Relaxed structures: I4/mcm Ta2B(211) on Fm-3m VH2(110)

2 cells of Ta2B(211) on 6 of VH2(110), with [11-3] along [001]; the film is strained by +4.5% and +0.1% in the plane and −1.1% along its normal. The learned potential PET-MAD placed the film on the substrate, for up to three pairs of terminations. DFT then relaxed up to 6 Å on each side of the interface, with the rest of the substrate held and the rest of the film rigid, and the same atoms of each slab alone.

The interface (24 B, 84 H, 48 Ta and 42 V atoms), relaxed in r2SCAN+rVV10:
198
Lattice="0 8.3635 0 -8.8708 -4.1818 0 0 0 35.84" pbc="T T F"
H -7.384 -3.18 6.668
H -7.381 -1.019 6.664
H -4.424 -1.019 6.664
H -7.384 1.002 6.668
H -4.427 1.002 6.668
H -1.47 1.002 6.668
H -7.381 3.163 6.664
H -4.424 3.163 6.664
H -1.467 3.163 6.664
H -4.427 5.183 6.668
H -1.47 5.183 6.668
H -1.467 7.345 6.664
V -8.86 -0.009 7.09
V -5.903 -0.009 7.09
V -2.946 -0.009 7.09
V -8.86 4.173 7.09
V -5.903 4.173 7.09
V -2.946 4.173 7.09
V -7.394 -2.093 8.157
V -7.394 2.089 8.157
V -4.437 2.089 8.157
V -1.48 2.089 8.157
V -4.437 6.271 8.157
V -1.48 6.271 8.157
H -5.915 -1.151 8.31
H -2.958 -1.151 8.31
H -5.915 1.143 8.304
H -2.958 1.143 8.304
H -0.001 1.143 8.304
H -5.915 3.031 8.31
H -2.958 3.031 8.31
H -0.001 3.031 8.31
H -5.915 5.325 8.304
H -2.958 5.325 8.304
H -0.001 5.325 8.304
H -0.001 7.213 8.31
H -7.393 -3.12 9.687
H -7.393 -1.065 9.687
H -4.436 -1.065 9.687
V -5.915 0 9.699
V -2.958 0 9.699
V -0.001 0 9.699
H -7.393 1.062 9.687
H -4.436 1.062 9.687
H -1.479 1.062 9.687
H -7.393 3.116 9.687
H -4.436 3.116 9.687
H -1.479 3.116 9.687
V -5.915 4.182 9.699
V -2.958 4.182 9.699
V -0.001 4.182 9.699
H -4.436 5.243 9.687
H -1.479 5.243 9.687
H -1.479 7.298 9.687
V -7.392 -2.091 11.151
V -4.435 -2.091 11.151
H -5.914 -1.045 11.151
H -2.957 -1.045 11.151
H -5.914 1.045 11.151
H -2.957 1.045 11.151
H 0 1.045 11.151
V -7.392 2.091 11.151
V -4.435 2.091 11.151
V -1.478 2.091 11.151
H -5.914 3.136 11.151
H -2.957 3.136 11.151
H 0 3.136 11.151
H -5.914 5.227 11.151
H -2.957 5.227 11.151
H 0 5.227 11.151
V -1.478 6.273 11.151
H 0 7.318 11.151
V -8.851 -4.162 12.609
H -4.444 -1.032 12.619
V -8.86 -0.02 12.63
V -2.97 0.011 12.575
H -7.377 1.037 12.644
H -1.479 1.043 12.61
H -7.372 3.125 12.648
H -1.493 3.145 12.616
V -2.988 4.174 12.607
H -4.46 5.234 12.626
H -1.485 5.165 12.554
H -1.467 7.366 12.556
H -7.392 -3.094 12.679
H -7.385 -1.061 12.679
V -5.913 -0.008 12.693
H -4.439 1.056 12.661
H -4.464 3.097 12.667
V -5.92 4.18 12.663
V -1.471 6.26 13.942
H -2.959 -1.082 13.999
H -8.83 1.108 14.008
H -8.805 3.051 13.978
H -2.978 3.061 14.037
V -4.45 -2.076 14.086
H -2.965 1.028 14.061
H -0.029 0.98 14.145
V -7.282 2.054 14.147
V -1.478 2.071 14.072
H -2.957 5.24 14.11
H -6.012 5.317 14.1
V -7.52 -2.047 14.199
H -5.966 -1.052 14.219
V -4.453 2.059 14.209
H -5.878 3.185 14.196
H -0.094 3.245 14.246
H -5.857 0.927 14.263
V -3.441 4.077 15.403
V -2.733 -0.062 15.471
H -1.343 1.041 15.548
H -1.544 6.989 15.533
V -6.018 4.353 15.621
V -0.188 4.608 15.632
H -4.547 5.375 15.629
V -0.127 8.04 15.551
H -4.19 -1.135 15.692
H -7.234 1.044 15.686
H -7.289 3.042 15.709
H -1.654 3.344 15.663
H -7.706 -3.2 15.769
H -7.588 -0.853 15.76
V -5.779 -0.182 15.845
H -4.248 0.999 15.765
H -4.888 3.122 16.347
H -1.527 5.481 16.593
Ta -6.643 1.986 17.323
B -5.986 -2.039 17.409
B -1.532 0.1 17.383
Ta -1.995 3.918 17.566
Ta -3.642 -1.468 17.671
Ta -3.669 1.334 17.671
Ta -8.002 -3.502 17.769
Ta -8.007 -0.748 17.759
Ta -4.888 4.157 18.074
Ta -0.503 6.278 18.089
B -5.665 -0.245 18.17
B -1.261 1.771 18.289
B -5.258 2.199 19.453
B -0.772 4.37 19.562
Ta -5.956 -2.136 19.697
Ta -1.542 -0.061 19.7
Ta -7.268 0.694 19.959
Ta -2.871 2.746 19.995
Ta -7.35 3.465 19.983
Ta -2.932 5.56 20.005
Ta -8.726 -2.064 20.339
Ta -4.269 0.009 20.309
B -4.954 4.054 20.489
B -0.521 6.107 20.477
B -4.569 -1.976 21.745
B -0.135 0.122 21.738
Ta -5.28 2.106 21.887
Ta -0.84 4.196 21.918
Ta -6.621 4.92 22.244
Ta -6.64 -0.653 22.259
Ta -2.216 1.433 22.261
Ta -2.187 7.003 22.25
Ta -8.013 2.124 22.624
Ta -3.578 4.215 22.624
B -8.692 -2.046 22.821
B -4.256 0.044 22.821
B -8.347 0.063 23.942
B -3.912 2.154 23.942
Ta -4.59 -2.019 24.14
Ta -0.155 0.072 24.14
Ta -5.963 0.784 24.509
Ta -1.528 2.875 24.509
Ta -5.947 3.566 24.506
Ta -1.512 5.657 24.506
Ta -7.329 -1.978 24.834
Ta -2.894 0.113 24.834
B -8.044 2.039 24.996
B -3.609 4.13 24.996
B -7.644 4.526 26.313
B -3.208 6.616 26.313
Ta -8.299 0.091 26.469
Ta -3.864 2.182 26.469
Ta -5.354 -0.555 26.806
Ta -0.919 1.536 26.806
Ta -5.214 4.994 26.774
Ta -0.779 7.085 26.774
Ta -6.652 2.317 27.008
Ta -2.216 4.408 27.008
B -7.372 -2.17 27.205
B -2.937 -0.079 27.205
B -6.903 0.523 28.652
B -2.467 2.614 28.652
Ta -7.649 4.318 28.704
Ta -3.214 6.409 28.704
Ta -4.541 0.894 28.947
Ta -0.105 2.985 28.947
Ta -4.602 3.662 29.074
Ta -0.166 5.753 29.074
Ta -6.074 -1.744 29.179
Ta -1.639 0.347 29.179
B -6.57 2.208 29.294
B -2.135 4.299 29.294

The strained slab of I4/mcm Ta2B(211) alone (24 B and 48 Ta atoms), relaxed in r2SCAN+rVV10:
72
Lattice="0 8.3635 0 -8.8708 -4.1818 0 0 0 25.6" pbc="T T F"
B -6.018 -2.139 6.866
B -1.583 -0.048 6.866
Ta -6.49 1.841 6.955
Ta -2.055 3.932 6.955
Ta -7.958 -3.559 7.144
Ta -3.522 -1.468 7.144
Ta -8.022 -0.78 7.203
Ta -3.587 1.311 7.203
Ta -4.933 4.138 7.499
Ta -0.497 6.229 7.499
B -5.671 -0.418 7.554
B -1.236 1.673 7.554
B -5.212 2.209 8.952
B -0.776 4.3 8.952
Ta -5.923 -2.238 9.155
Ta -1.488 -0.147 9.155
Ta -7.23 0.616 9.377
Ta -2.795 2.707 9.377
Ta -7.349 3.424 9.397
Ta -2.914 5.515 9.397
Ta -8.702 -2.118 9.699
Ta -4.266 -0.028 9.699
B -4.931 3.92 9.889
B -0.496 6.011 9.889
B -4.537 -2.002 11.166
B -0.102 0.089 11.166
Ta -5.256 2.038 11.33
Ta -0.821 4.129 11.33
Ta -6.624 -0.715 11.676
Ta -2.189 1.376 11.676
Ta -6.587 4.856 11.669
Ta -2.151 6.947 11.669
Ta -7.991 2.061 12.04
Ta -3.556 4.152 12.04
B -8.67 -2.11 12.238
B -4.234 -0.019 12.238
B -8.325 -0.001 13.359
B -3.889 2.09 13.359
Ta -4.568 -2.083 13.557
Ta -0.133 0.008 13.557
Ta -5.941 0.72 13.926
Ta -1.505 2.811 13.926
Ta -5.925 3.502 13.922
Ta -1.49 5.593 13.922
Ta -7.307 -2.042 14.25
Ta -2.872 0.049 14.25
B -8.022 1.975 14.413
B -3.587 4.066 14.413
B -7.621 4.462 15.73
B -3.186 6.553 15.73
Ta -8.277 0.028 15.886
Ta -3.841 2.118 15.886
Ta -5.332 -0.619 16.222
Ta -0.897 1.472 16.222
Ta -5.192 4.93 16.191
Ta -0.757 7.021 16.191
Ta -6.63 2.253 16.425
Ta -2.194 4.344 16.425
B -7.35 -2.234 16.622
B -2.915 -0.143 16.622
B -6.881 0.459 18.069
B -2.445 2.55 18.069
Ta -7.627 4.254 18.121
Ta -3.192 6.345 18.121
Ta -4.519 0.83 18.364
Ta -0.083 2.921 18.364
Ta -4.58 3.598 18.491
Ta -0.144 5.689 18.491
Ta -6.052 -1.807 18.596
Ta -1.617 0.284 18.596
B -6.548 2.144 18.71
B -2.113 4.235 18.71
